Relaxed surfaces of KTa14Nb4Se4 (P4/mmm)

Miller indices refer to the conventional cell with roughly a = 4.7 Å, c = 20.7 Å. A slab's termination, or an adsorbate's site, needn't be the most stable one. Unless it was free, the lattice is the bulk crystal's, which may come from another functional.

A (001) slab (2 K, 8 Nb, 8 Se and 28 Ta atoms), relaxed in r2SCAN:
46
Lattice="6.7099 0 0 0 6.7099 0 0 0 35.9391" pbc="T T F"
K 0 0 7.976
Se 1.678 1.678 10.233
Se 5.032 1.678 10.233
Se 1.678 5.032 10.233
Se 5.032 5.032 10.233
Nb 0 0 11.531
Nb 3.355 0 11.477
Nb 0 3.355 11.477
Nb 3.355 3.355 11.456
Ta 1.681 1.681 13.125
Ta 5.029 1.681 13.125
Ta 1.681 5.029 13.125
Ta 5.029 5.029 13.125
Ta 0 0 14.717
Ta 3.355 0 14.714
Ta 0 3.355 14.714
Ta 3.355 3.355 14.71
Ta 1.677 1.677 16.36
Ta 5.033 1.677 16.36
Ta 1.677 5.033 16.36
Ta 5.033 5.033 16.36
Ta 0 0 17.968
Ta 3.355 0 17.97
Ta 0 3.355 17.97
Ta 3.355 3.355 17.971
Ta 1.678 1.678 19.579
Ta 5.032 1.678 19.579
Ta 1.678 5.032 19.579
Ta 5.032 5.032 19.579
Ta 0 0 21.229
Ta 3.355 0 21.225
Ta 0 3.355 21.225
Ta 3.355 3.355 21.222
Ta 1.674 1.674 22.814
Ta 5.036 1.674 22.814
Ta 1.674 5.036 22.814
Ta 5.036 5.036 22.814
Nb 3.355 3.355 24.409
Nb 0 0 24.483
Nb 3.355 0 24.462
Nb 0 3.355 24.462
Se 1.677 1.677 25.706
Se 5.033 1.677 25.706
Se 1.677 5.033 25.706
Se 5.033 5.033 25.706
K 3.355 3.355 27.963

A (100) slab (3 K, 12 Nb, 12 Se and 42 Ta atoms), relaxed in r2SCAN with the first 23 atoms held:
69
Lattice="4.7446 0 0 0 20.3791 0 0 0 27.4216" pbc="T T F"
Ta 0 0 12.525
Ta 2.372 1.606 12.525
Ta 0 3.255 12.525
Ta 2.372 4.84 12.525
Nb 0 6.465 12.525
Se 2.372 7.735 12.525
K 0 10.19 12.525
Se 2.372 12.644 12.525
Nb 0 13.914 12.525
Ta 2.372 15.539 12.525
Ta 0 17.124 12.525
Ta 2.372 18.773 12.525
Ta 2.372 0 14.897
Ta 0 1.606 14.897
Ta 2.372 3.255 14.897
Ta 0 4.84 14.897
Nb 2.372 6.486 14.897
Se 0 7.735 14.897
Se 0 12.644 14.897
Nb 2.372 13.893 14.897
Ta 0 15.539 14.897
Ta 2.372 17.124 14.897
Ta 0 18.773 14.897
Se 2.372 7.25 7.247
Se 2.372 13.129 7.247
K 0 10.19 7.624
Ta 2.372 4.644 7.847
Ta 2.372 15.735 7.847
Ta 0 0 7.944
Ta 2.372 1.544 7.942
Nb 0 6.232 7.898
Nb 0 14.147 7.898
Ta 2.372 18.835 7.942
Ta 0 3.202 7.96
Ta 0 17.177 7.96
Nb 2.372 6.512 10.056
Se 0 7.774 10.069
Se 0 12.605 10.069
Nb 2.372 13.867 10.056
Ta 2.372 0 10.236
Ta 0 1.605 10.223
Ta 2.372 3.214 10.22
Ta 0 4.829 10.178
Ta 0 15.551 10.178
Ta 2.372 17.166 10.22
Ta 0 18.774 10.223
Ta 0 0 17.182
Ta 2.372 1.599 17.193
Ta 0 3.204 17.194
Ta 2.372 4.818 17.246
Ta 2.372 15.561 17.246
Ta 0 17.175 17.194
Ta 2.372 18.78 17.193
Nb 0 6.48 17.345
Nb 0 13.9 17.345
Se 2.372 7.758 17.365
Se 2.372 12.621 17.365
K 0 10.19 18.537
Ta 2.372 0 19.482
Ta 0 1.532 19.483
Ta 2.372 3.179 19.466
Nb 2.372 6.217 19.531
Nb 2.372 14.162 19.531
Ta 2.372 17.2 19.466
Ta 0 18.848 19.483
Ta 0 4.608 19.577
Ta 0 15.771 19.577
Se 0 7.172 20.186
Se 0 13.207 20.186

A (001) slab (1 K, 4 Nb, 4 Se and 14 Ta atoms), relaxed in r2SCAN with the first 12 atoms held:
23
Lattice="4.7446 0 0 0 4.7446 0 0 0 33.4846" pbc="T T F"
Ta 2.372 0 13.129
Ta 0 2.372 13.129
Ta 0 0 14.715
Ta 2.372 2.372 14.715
Ta 2.372 0 16.364
Ta 0 2.372 16.364
Ta 0 0 17.97
Ta 2.372 2.372 17.97
Ta 2.372 0 19.575
Ta 0 2.372 19.575
Ta 0 0 21.224
Ta 2.372 2.372 21.224
K 0 0 7.851
Se 2.372 0 10.218
Se 0 2.372 10.218
Nb 0 0 11.506
Nb 2.372 2.372 11.48
Ta 2.372 0 22.815
Ta 0 2.372 22.815
Nb 0 0 24.474
Nb 2.372 2.372 24.474
Se 2.372 0 25.672
Se 0 2.372 25.672

A (101) slab (3 K, 12 Nb, 12 Se and 42 Ta atoms), relaxed in r2SCAN with the first 33 atoms held:
69
Lattice="4.7446 0 0 0 20.9241 0 0 0 30.6205" pbc="T T F"
Ta 0 20.874 12.209
Se 2.372 11.239 12.401
Ta 2.372 1.556 12.582
Nb 0 12.476 12.689
Ta 0 3.1 12.942
Ta 2.372 14.058 13.057
Nb 2.372 4.703 13.315
Ta 0 15.602 13.417
Se 0 5.92 13.598
Ta 2.372 17.208 13.791
Ta 0 18.772 14.155
Ta 2.372 20.337 14.519
Se 0 10.701 14.712
Ta 0 1.018 14.893
Nb 2.372 11.917 14.995
Ta 2.372 2.562 15.253
Ta 0 13.52 15.368
Nb 0 4.145 15.621
Ta 2.372 15.065 15.728
Se 2.372 5.382 15.909
Ta 0 16.67 16.101
K 0 7.772 16.466
Ta 2.372 18.234 16.466
Ta 0 19.799 16.83
Se 2.372 10.163 17.022
Ta 2.372 0.48 17.204
Nb 0 11.4 17.31
Ta 0 2.025 17.563
Ta 2.372 12.982 17.678
Nb 2.372 3.627 17.936
Ta 0 14.526 18.038
Se 0 4.844 18.219
Ta 2.372 16.132 18.412
Se 2.372 13.073 7.367
Nb 0 13.8 8.21
Ta 2.372 15.393 8.548
Ta 0 16.75 8.974
Ta 2.372 18.347 9.339
Ta 0 19.836 9.661
Ta 2.372 0.422 10.019
Se 0 11.851 9.997
Nb 2.372 13.031 10.311
Ta 0 2.038 10.396
Ta 2.372 3.47 10.612
Se 2.372 6.13 10.718
Ta 0 14.637 10.76
Nb 0 4.99 11.082
Ta 2.372 16.192 11.197
K 0 8.739 11.533
Ta 0 17.759 11.55
Ta 2.372 19.315 11.918
Ta 0 17.695 18.704
Ta 2.372 19.258 19.071
Ta 0 20.827 19.428
Nb 2.372 11.064 19.54
Ta 2.372 1.463 19.843
Se 0 9.935 19.929
Ta 0 12.599 20.002
Ta 2.372 14.041 20.221
Nb 0 3.052 20.323
Se 2.372 4.331 20.629
Ta 0 15.666 20.6
K 0 6.747 21.047
Ta 2.372 17.181 20.958
Ta 0 18.679 21.281
Ta 2.372 20.289 21.637
Ta 0 0.729 22.069
Nb 2.372 2.318 22.382
Se 0 3.094 23.217

A (101) slab (5 K, 20 Nb, 20 Se and 70 Ta atoms), relaxed in r2SCAN with the first 33 atoms held:
115
Lattice="4.7446 0 0 0 20.9241 0 0 0 39.8626" pbc="T T F"
Ta 0 19.799 16.83
Se 2.372 10.163 17.022
Ta 2.372 0.48 17.204
Nb 0 11.4 17.31
Ta 0 2.025 17.563
Ta 2.372 12.982 17.678
Nb 2.372 3.627 17.936
Ta 0 14.526 18.038
Se 0 4.844 18.219
Ta 2.372 16.132 18.412
Ta 0 17.697 18.776
Ta 2.372 19.261 19.14
Se 0 9.625 19.333
Ta 0 20.867 19.514
Nb 2.372 10.841 19.616
Ta 2.372 1.487 19.874
Ta 0 12.444 19.989
Nb 0 3.069 20.242
Ta 2.372 13.989 20.349
Se 2.372 4.306 20.53
Ta 0 15.594 20.722
K 0 6.697 21.087
Ta 2.372 17.159 21.087
Ta 0 18.723 21.451
Se 2.372 9.087 21.643
Ta 2.372 20.328 21.825
Nb 0 10.324 21.931
Ta 0 0.949 22.184
Ta 2.372 11.906 22.3
Nb 2.372 2.552 22.557
Ta 0 13.451 22.659
Se 0 3.768 22.841
Ta 2.372 15.057 23.033
Se 2.372 13.152 7.27
Nb 0 13.842 8.155
Ta 2.372 15.415 8.565
Ta 0 16.755 9.041
Ta 2.372 18.323 9.433
Se 0 11.816 9.849
Ta 0 19.787 9.789
Ta 2.372 0.333 10.117
Nb 2.372 13.007 10.177
Ta 0 1.919 10.465
Se 2.372 6.02 10.538
Ta 2.372 3.353 10.647
Ta 0 14.591 10.755
Nb 0 4.892 11.004
K 0 8.669 11.292
Ta 2.372 16.134 11.25
Ta 0 17.685 11.658
Ta 2.372 19.24 12.05
Se 2.372 11.194 12.223
Ta 0 20.82 12.383
Nb 0 12.376 12.531
Ta 2.372 1.47 12.694
Ta 0 3.061 12.971
Ta 2.372 13.948 13.021
Nb 2.372 4.749 13.147
Se 0 5.989 13.431
Ta 0 15.487 13.463
Ta 2.372 17.106 13.88
Ta 0 18.713 14.252
Se 0 10.685 14.633
Ta 2.372 20.329 14.612
Nb 2.372 11.862 14.905
Ta 0 1.045 14.961
Ta 2.372 2.61 15.263
Ta 0 13.442 15.355
Nb 0 4.206 15.562
Ta 2.372 14.993 15.734
Se 2.372 5.396 15.805
Ta 0 16.616 16.134
K 0 7.79 16.365
Ta 2.372 18.207 16.497
Ta 0 16.646 23.368
Ta 2.372 18.236 23.73
Se 0 8.538 24.055
Ta 0 19.857 24.124
Nb 2.372 9.705 24.301
Ta 2.372 0.483 24.502
Ta 0 11.324 24.608
Nb 0 2.034 24.944
Ta 2.372 12.891 24.909
Se 2.372 3.246 25.211
Ta 0 14.526 25.258
Ta 2.372 16.14 25.616
K 0 5.632 25.778
Ta 0 17.748 25.987
Se 2.372 7.956 26.449
Ta 2.372 19.366 26.396
Nb 0 9.222 26.735
Ta 0 20.905 26.838
Ta 2.372 10.875 26.902
Ta 0 12.465 27.182
Nb 2.372 1.571 27.337
Ta 2.372 14.042 27.491
Se 0 2.733 27.619
Ta 0 15.621 27.823
Ta 2.372 17.184 28.212
Ta 0 18.737 28.617
Nb 2.372 9.027 28.878
Ta 2.372 20.284 29.091
Ta 0 10.577 29.231
Se 0 7.915 29.364
Ta 2.372 12.019 29.408
Nb 0 0.934 29.693
Ta 0 13.613 29.758
Se 2.372 2.235 30.016
Ta 2.372 15.089 30.084
K 0 4.682 30.368
Ta 0 16.561 30.435
Ta 2.372 18.141 30.82
Ta 0 19.491 31.295
Nb 2.372 0.143 31.676
Se 0 0.865 32.565

A (201) slab (5 K, 20 Nb, 20 Se and 70 Ta atoms), relaxed in r2SCAN with the first 42 atoms held:
115
Lattice="4.7446 0 0 0 41.0334 0 0 0 27.0582" pbc="T T F"
Ta 2.372 1.047 11.5
Ta 0 21.563 11.5
Ta 0 2.684 11.691
Ta 2.372 23.201 11.691
Ta 2.372 4.259 11.874
Ta 0 24.776 11.874
Nb 0 5.873 12.062
Nb 2.372 26.411 12.065
Se 2.372 7.135 12.209
Se 0 27.651 12.209
K 0 9.573 12.493
Se 2.372 12.011 12.777
Se 0 32.527 12.777
Nb 0 13.272 12.924
Nb 2.372 33.768 12.921
Ta 2.372 14.886 13.111
Ta 0 35.403 13.111
Ta 0 16.461 13.295
Ta 2.372 36.978 13.295
Ta 2.372 18.099 13.485
Ta 0 38.615 13.485
Ta 0 19.694 13.671
Ta 2.372 40.21 13.671
Ta 0 0.772 13.857
Ta 2.372 21.289 13.857
Ta 2.372 2.41 14.047
Ta 0 22.927 14.047
Ta 0 3.985 14.231
Ta 2.372 24.502 14.231
Nb 2.372 5.62 14.421
Nb 0 26.115 14.419
Se 0 6.86 14.565
Se 2.372 27.377 14.565
K 0 29.815 14.849
Se 0 11.736 15.133
Se 2.372 32.253 15.133
Nb 2.372 12.977 15.277
Nb 0 33.515 15.28
Ta 0 14.612 15.468
Ta 2.372 35.128 15.468
Ta 2.372 16.187 15.651
Ta 0 36.703 15.651
Se 2.372 13.068 7.597
Se 0 33.702 7.605
K 0 10.309 7.848
Nb 2.372 34.581 8.346
Nb 0 14.054 8.362
Ta 2.372 15.614 8.492
Ta 0 36.182 8.487
Ta 0 17.047 8.766
Ta 2.372 37.599 8.761
Ta 2.372 18.704 8.932
Ta 0 39.246 8.929
Ta 0 20.219 9.088
Ta 2.372 40.761 9.081
Ta 0 1.269 9.275
Se 0 7.067 9.263
Ta 2.372 21.77 9.277
Se 2.372 27.548 9.316
Ta 2.372 2.933 9.477
Ta 0 4.409 9.539
Ta 0 23.432 9.473
Ta 2.372 24.89 9.531
Nb 2.372 5.98 9.808
Nb 0 26.458 9.815
K 0 30.272 9.752
Se 2.372 32.81 10.331
Se 0 12.281 10.363
Nb 2.372 13.535 10.455
Nb 0 34.087 10.486
Ta 0 15.185 10.793
Ta 2.372 35.716 10.781
Ta 2.372 16.781 11.005
Ta 0 37.313 11.014
Ta 0 18.376 11.184
Ta 2.372 38.908 11.186
Ta 2.372 19.975 11.381
Ta 0 40.499 11.382
Ta 0 17.795 15.792
Ta 2.372 38.321 15.795
Ta 0 39.918 15.95
Ta 2.372 19.393 15.95
Ta 2.372 0.48 16.146
Ta 0 20.979 16.146
Ta 0 2.073 16.325
Ta 2.372 22.571 16.319
Ta 2.372 3.672 16.56
Ta 0 24.166 16.58
Nb 2.372 25.803 16.844
Nb 0 5.302 16.852
Se 2.372 6.58 17.014
Se 0 27.009 17.026
Nb 0 12.924 17.527
Nb 2.372 33.432 17.53
K 0 9.114 17.589
Ta 2.372 14.486 17.81
Ta 0 35.035 17.826
Ta 0 15.951 17.867
Ta 2.372 36.486 17.868
Se 2.372 11.834 18.035
Se 0 32.416 18.007
Ta 2.372 17.595 18.073
Ta 0 38.135 18.073
Ta 0 19.106 18.24
Ta 2.372 39.653 18.239
Ta 0 0.137 18.402
Ta 2.372 20.623 18.408
Ta 2.372 1.785 18.573
Ta 0 22.258 18.585
Ta 0 3.199 18.851
Ta 2.372 23.66 18.861
Nb 2.372 4.804 18.993
Nb 0 25.281 19.023
Se 0 5.677 19.735
Se 2.372 26.087 19.792

A (201) slab (5 K, 20 Nb, 20 Se and 70 Ta atoms), relaxed in r2SCAN with the first 47 atoms held:
115
Lattice="4.7446 0 0 0 41.0334 0 0 0 29.1308" pbc="T T F"
K 0 9.573 12.209
Se 2.372 12.011 12.493
Se 0 32.527 12.493
Nb 0 13.272 12.64
Nb 2.372 33.768 12.637
Ta 2.372 14.886 12.828
Ta 0 35.403 12.828
Ta 0 16.461 13.011
Ta 2.372 36.978 13.011
Ta 2.372 18.099 13.202
Ta 0 38.615 13.202
Ta 0 19.694 13.387
Ta 2.372 40.21 13.387
Ta 0 0.772 13.573
Ta 2.372 21.289 13.573
Ta 2.372 2.41 13.764
Ta 0 22.927 13.764
Ta 0 3.985 13.947
Ta 2.372 24.502 13.947
Nb 2.372 5.62 14.137
Nb 0 26.115 14.135
Se 0 6.86 14.282
Se 2.372 27.377 14.282
K 0 29.815 14.565
Se 0 11.736 14.849
Se 2.372 32.253 14.849
Nb 2.372 12.977 14.994
Nb 0 33.515 14.996
Ta 0 14.612 15.184
Ta 2.372 35.128 15.184
Ta 2.372 16.187 15.367
Ta 0 36.703 15.367
Ta 0 17.824 15.558
Ta 2.372 38.341 15.558
Ta 2.372 19.419 15.744
Ta 0 39.936 15.744
Ta 2.372 0.498 15.929
Ta 0 21.015 15.929
Ta 0 2.136 16.12
Ta 2.372 22.652 16.12
Ta 2.372 3.711 16.303
Ta 0 24.227 16.303
Nb 0 5.324 16.491
Nb 2.372 25.862 16.494
Se 2.372 6.586 16.638
Se 0 27.103 16.638
K 0 9.024 16.922
Se 2.372 13.279 7.287
Nb 0 14.095 8.039
Ta 2.372 15.72 8.194
Ta 0 17.114 8.469
Ta 2.372 18.745 8.655
Ta 0 20.266 8.835
Ta 2.372 21.787 9.015
Se 2.372 27.525 8.987
Ta 0 23.424 9.223
Ta 2.372 24.87 9.281
Nb 0 26.441 9.517
K 0 30.399 9.731
Se 2.372 33.288 9.735
Se 0 12.355 10.035
Nb 2.372 13.562 10.218
Nb 0 34.247 10.438
Ta 0 15.207 10.477
Ta 2.372 35.848 10.509
Ta 2.372 16.8 10.739
Ta 0 37.276 10.781
Ta 0 18.394 10.921
Ta 2.372 38.917 10.951
Ta 2.372 19.975 11.119
Ta 0 40.472 11.137
Ta 2.372 0.991 11.309
Ta 0 21.57 11.291
Se 2.372 6.736 11.432
Ta 0 2.626 11.524
Ta 2.372 23.166 11.473
Ta 2.372 4.072 11.58
Ta 0 24.772 11.616
Nb 2.372 26.459 11.69
Nb 0 5.652 11.886
Se 0 27.715 11.853
Nb 2.372 33.436 17.248
Se 2.372 11.47 17.307
Nb 0 12.739 17.425
Ta 2.372 14.383 17.532
Ta 0 35.019 17.54
Ta 2.372 36.478 17.602
Ta 0 15.987 17.657
Se 0 32.357 17.74
Ta 2.372 17.576 17.843
Ta 0 38.117 17.817
Ta 0 19.162 18.013
Ta 2.372 39.664 17.996
Ta 0 0.181 18.185
Ta 2.372 20.749 18.21
Ta 2.372 1.818 18.352
Ta 0 22.341 18.396
Ta 0 3.221 18.637
Ta 2.372 23.936 18.633
Nb 2.372 4.863 18.697
Nb 0 25.569 18.93
Se 2.372 26.875 19.088
K 0 29.323 19.229
Se 0 5.749 19.368
Nb 2.372 12.738 19.645
Ta 0 14.339 19.882
Ta 2.372 15.761 19.933
Ta 0 17.391 20.132
Se 0 11.732 20.16
Ta 2.372 18.904 20.307
Ta 0 20.423 20.48
Ta 2.372 22.06 20.652
Ta 0 23.462 20.93
Nb 2.372 25.077 21.059
Se 0 25.94 21.803

A (210) slab (5 K, 20 Nb, 20 Se and 70 Ta atoms), relaxed in r2SCAN with the first 46 atoms held:
115
Lattice="10.6093 0 0 0 20.3791 0 0 0 25.1084" pbc="T T F"
Ta 3.183 0 10.963
Ta 8.487 1.606 10.963
Ta 3.183 3.255 10.963
Ta 8.487 4.84 10.963
Nb 3.183 6.486 10.963
Se 8.487 7.735 10.963
Se 8.487 12.644 10.963
Nb 3.183 13.893 10.963
Ta 8.487 15.539 10.963
Ta 3.183 17.124 10.963
Ta 8.487 18.773 10.963
Ta 6.366 0 12.024
Ta 1.061 1.606 12.024
Ta 6.366 3.255 12.024
Ta 1.061 4.84 12.024
Nb 6.366 6.465 12.024
Se 1.061 7.735 12.024
K 6.366 10.19 12.024
Se 1.061 12.644 12.024
Nb 6.366 13.914 12.024
Ta 1.061 15.539 12.024
Ta 6.366 17.124 12.024
Ta 1.061 18.773 12.024
Ta 9.548 0 13.085
Ta 4.244 1.606 13.085
Ta 9.548 3.255 13.085
Ta 4.244 4.84 13.085
Nb 9.548 6.486 13.085
Se 4.244 7.735 13.085
Se 4.244 12.644 13.085
Nb 9.548 13.893 13.085
Ta 4.244 15.539 13.085
Ta 9.548 17.124 13.085
Ta 4.244 18.773 13.085
Ta 2.122 0 14.146
Ta 7.427 1.606 14.146
Ta 2.122 3.255 14.146
Ta 7.427 4.84 14.146
Nb 2.122 6.465 14.146
Se 7.427 7.735 14.146
K 2.122 10.19 14.146
Se 7.427 12.644 14.146
Nb 2.122 13.914 14.146
Ta 7.427 15.539 14.146
Ta 2.122 17.124 14.146
Ta 7.427 18.773 14.146
Se 9.326 7.058 7.399
Se 9.326 13.321 7.399
Nb 4.403 5.859 7.908
Nb 4.403 14.52 7.908
Ta 9.689 1.573 8.036
Ta 4.393 3.103 7.956
Ta 9.807 4.601 7.985
Ta 9.807 15.778 7.985
Ta 4.393 17.276 7.956
Ta 9.689 18.806 8.036
Ta 4.335 0 8.071
K 8.705 10.19 8.281
Se 2.171 7.277 8.552
Se 2.171 13.102 8.552
Ta 2.145 1.557 8.832
Ta 7.499 3.214 8.84
Ta 2.138 4.576 8.822
Ta 2.138 15.803 8.822
Ta 7.499 17.165 8.84
Ta 2.145 18.822 8.832
Ta 7.524 0 8.861
Nb 7.374 6.175 8.894
Nb 7.374 14.204 8.894
Nb 0.001 6.46 9.782
Se 5.32 7.598 9.763
K 2.797 10.19 9.761
Se 5.32 12.781 9.763
Nb 0.001 13.919 9.782
Ta 10.607 0 9.981
Ta 5.319 1.6 9.962
Ta 0.013 3.166 10.028
Ta 5.301 4.716 9.993
Ta 5.301 15.664 9.993
Ta 0.013 17.213 10.028
Ta 5.319 18.779 9.962
Ta 5.307 0 15.128
Ta 10.594 1.598 15.148
Ta 5.292 3.166 15.08
Ta 0.001 4.714 15.12
Ta 0.001 15.665 15.12
Ta 5.292 17.213 15.08
Ta 10.594 18.782 15.148
Nb 5.299 6.46 15.324
Se 10.591 7.568 15.35
Se 10.591 12.812 15.35
Nb 5.299 13.919 15.324
Ta 8.39 0 16.245
Nb 8.536 6.18 16.216
Nb 8.536 14.199 16.216
Ta 3.163 1.558 16.278
Ta 8.413 3.216 16.267
Ta 3.166 4.582 16.289
Ta 3.166 15.797 16.289
Ta 8.413 17.163 16.267
Ta 3.163 18.822 16.278
Se 3.122 7.307 16.511
Se 3.122 13.073 16.511
K 7.345 10.19 16.737
Ta 0.974 0 17.039
Ta 6.226 1.577 17.071
Ta 6.097 4.602 17.128
Ta 6.097 15.777 17.128
Ta 6.226 18.802 17.071
Ta 0.916 3.097 17.154
Nb 0.912 5.864 17.199
Nb 0.912 14.516 17.199
Ta 0.916 17.282 17.154
Se 6.587 7.057 17.707
Se 6.587 13.322 17.707

A (111) slab (4 K, 16 Nb, 16 Se and 56 Ta atoms), relaxed in r2SCAN with the first 38 atoms held:
92
Lattice="6.7099 0 0 3.355 20.6534 0 0 0 29.4565" pbc="T T F"
Ta 3.355 19.018 12.144
Ta 6.71 19.018 12.144
Se 5.032 11.114 12.543
Se 8.387 11.114 12.543
Ta 3.355 1.577 12.673
Ta 6.71 1.576 12.673
Ta 5.032 13.97 13.013
Ta 8.387 13.97 13.013
Nb 3.355 4.744 13.194
Nb 6.71 4.765 13.198
Ta 5.032 17.161 13.538
Ta 8.387 17.161 13.538
K 3.355 8.419 13.799
Ta 5.032 20.331 14.06
Ta 8.387 20.331 14.06
Nb 3.355 12.095 14.404
Nb 6.71 12.074 14.401
Ta 1.677 2.869 14.585
Ta 5.032 2.869 14.585
Ta 3.355 15.262 14.926
Ta 6.71 15.262 14.926
Se 1.677 5.725 15.056
Se 5.032 5.725 15.056
Ta 3.355 18.473 15.454
Ta 6.71 18.473 15.454
Se 5.032 10.569 15.853
Se 8.387 10.569 15.853
Ta 3.355 1.031 15.983
Ta 6.71 1.032 15.983
Ta 5.032 13.425 16.323
Ta 8.387 13.425 16.323
Nb 3.355 4.22 16.508
Nb 6.71 4.199 16.505
Ta 5.032 16.616 16.849
Ta 8.387 16.616 16.849
K 6.71 7.874 17.11
Ta 5.032 19.786 17.37
Ta 8.387 19.786 17.37
Nb 3.355 13.809 7.918
Nb 6.71 13.813 7.92
Ta 3.355 16.419 8.404
Ta 6.71 16.426 8.404
Se 5.037 11.964 9.01
Se 8.383 11.964 9.01
Ta 3.355 19.526 9.081
Ta 6.71 19.526 9.083
Ta 3.355 2.063 9.42
Ta 6.71 2.065 9.423
Nb 3.355 4.719 9.793
Nb 6.71 4.714 9.792
Ta 5.031 14.641 9.814
Ta 8.388 14.641 9.814
K 6.71 8.914 10.288
Ta 5.032 17.711 10.264
Ta 8.387 17.711 10.264
Ta 1.678 0.228 10.763
Ta 5.032 0.228 10.763
Nb 3.355 12.587 11.051
Nb 6.71 12.61 11.06
Ta 1.678 3.303 11.303
Ta 5.032 3.303 11.303
Se 1.683 6.094 11.446
Se 5.027 6.094 11.446
Ta 3.355 15.847 11.701
Ta 6.71 15.846 11.701
Ta 1.678 2.356 17.872
Ta 5.032 2.356 17.872
Nb 3.355 11.402 17.862
Nb 6.71 11.438 17.87
Ta 3.355 14.756 18.18
Ta 6.71 14.757 18.184
Se 1.681 5.165 18.388
Se 5.029 5.165 18.388
Ta 3.355 17.933 18.732
Ta 6.71 17.931 18.733
Ta 3.355 0.468 19.214
Ta 6.71 0.47 19.208
Ta 5.025 12.978 19.338
Ta 8.395 12.978 19.338
Se 1.673 10.296 19.522
Se 5.037 10.296 19.522
Ta 5.028 16.147 19.944
Ta 8.392 16.147 19.944
Nb 3.355 3.71 19.981
Nb 6.71 3.739 19.99
Ta 5.03 19.237 20.442
Ta 8.39 19.237 20.442
K 3.355 7.472 20.684
Ta 1.668 1.767 20.879
Ta 5.042 1.767 20.879
Se 1.682 4.204 21.916
Se 5.028 4.204 21.916

A (112) slab (4 K, 16 Nb, 16 Se and 56 Ta atoms), relaxed in r2SCAN with the first 42 atoms held:
92
Lattice="6.7099 0 0 0 21.4553 0 0 0 29.1769" pbc="T T F"
Ta 1.677 19.308 11.904
Ta 5.032 19.308 11.904
Ta 0 14.167 11.977
Ta 3.355 14.167 11.977
Se 1.677 9.387 12.169
Se 5.032 9.387 12.169
Ta 1.677 0.925 12.916
Ta 5.032 0.925 12.916
K 3.355 6.531 12.995
Ta 0 17.258 12.995
Ta 3.355 17.258 12.995
Ta 1.677 12.136 13.075
Ta 5.032 12.136 13.075
Se 1.677 3.675 13.821
Se 5.032 3.675 13.821
Ta 0 20.35 14.013
Ta 3.355 20.35 14.013
Ta 1.677 15.208 14.086
Ta 5.032 15.208 14.086
Nb 0 10.048 14.153
Nb 3.355 10.069 14.16
Nb 0 1.943 15.017
Nb 3.355 1.964 15.024
Ta 1.677 18.259 15.091
Ta 5.032 18.259 15.091
Ta 0 13.118 15.164
Ta 3.355 13.118 15.164
Se 1.677 8.337 15.356
Se 5.032 8.337 15.356
Ta 1.677 21.331 16.102
Ta 5.032 21.331 16.102
K 0 5.481 16.182
Ta 0 16.209 16.182
Ta 3.355 16.209 16.182
Ta 1.677 11.087 16.261
Ta 5.032 11.087 16.261
Se 1.677 2.626 17.008
Se 5.032 2.626 17.008
Ta 0 19.301 17.2
Ta 3.355 19.301 17.2
Ta 1.677 14.159 17.273
Ta 5.032 14.159 17.273
Nb 0 12.725 8.004
Nb 3.355 12.725 8.001
Se 1.674 10.736 8.801
Se 5.036 10.736 8.801
Ta 0 15.288 8.882
Ta 3.355 15.285 8.88
Ta 1.676 20.262 8.976
Ta 5.034 20.262 8.976
K 0 7.377 9.705
Ta 0 18.27 9.806
Ta 3.355 18.272 9.808
Ta 1.669 1.792 10.006
Ta 5.041 1.792 10.006
Ta 1.678 13.275 9.976
Ta 5.031 13.275 9.976
Se 1.684 4.469 10.218
Se 5.025 4.469 10.218
Nb 0 11.081 10.924
Nb 3.355 11.067 10.914
Ta 1.678 16.249 10.888
Ta 5.032 16.249 10.888
Ta 0 21.293 10.897
Ta 3.355 21.295 10.893
Nb 0 3.132 11.704
Nb 3.355 3.099 11.691
Nb 0 8.913 17.486
Nb 3.355 8.88 17.473
Nb 0 0.946 18.263
Nb 3.355 0.931 18.253
Ta 0 12.172 18.284
Ta 3.355 12.174 18.28
Ta 1.677 17.218 18.289
Ta 5.033 17.218 18.289
Se 1.671 7.543 18.959
Se 5.039 7.543 18.959
Ta 1.686 10.22 19.171
Ta 5.024 10.22 19.171
Ta 1.677 20.193 19.201
Ta 5.033 20.193 19.201
Ta 0 15.195 19.369
Ta 3.355 15.198 19.37
K 3.355 4.636 19.472
Ta 1.679 13.206 20.201
Ta 5.031 13.206 20.201
Ta 0 18.183 20.297
Ta 3.355 18.18 20.295
Se 1.681 1.276 20.376
Se 5.029 1.276 20.376
Nb 0 20.743 21.175
Nb 3.355 20.743 21.173
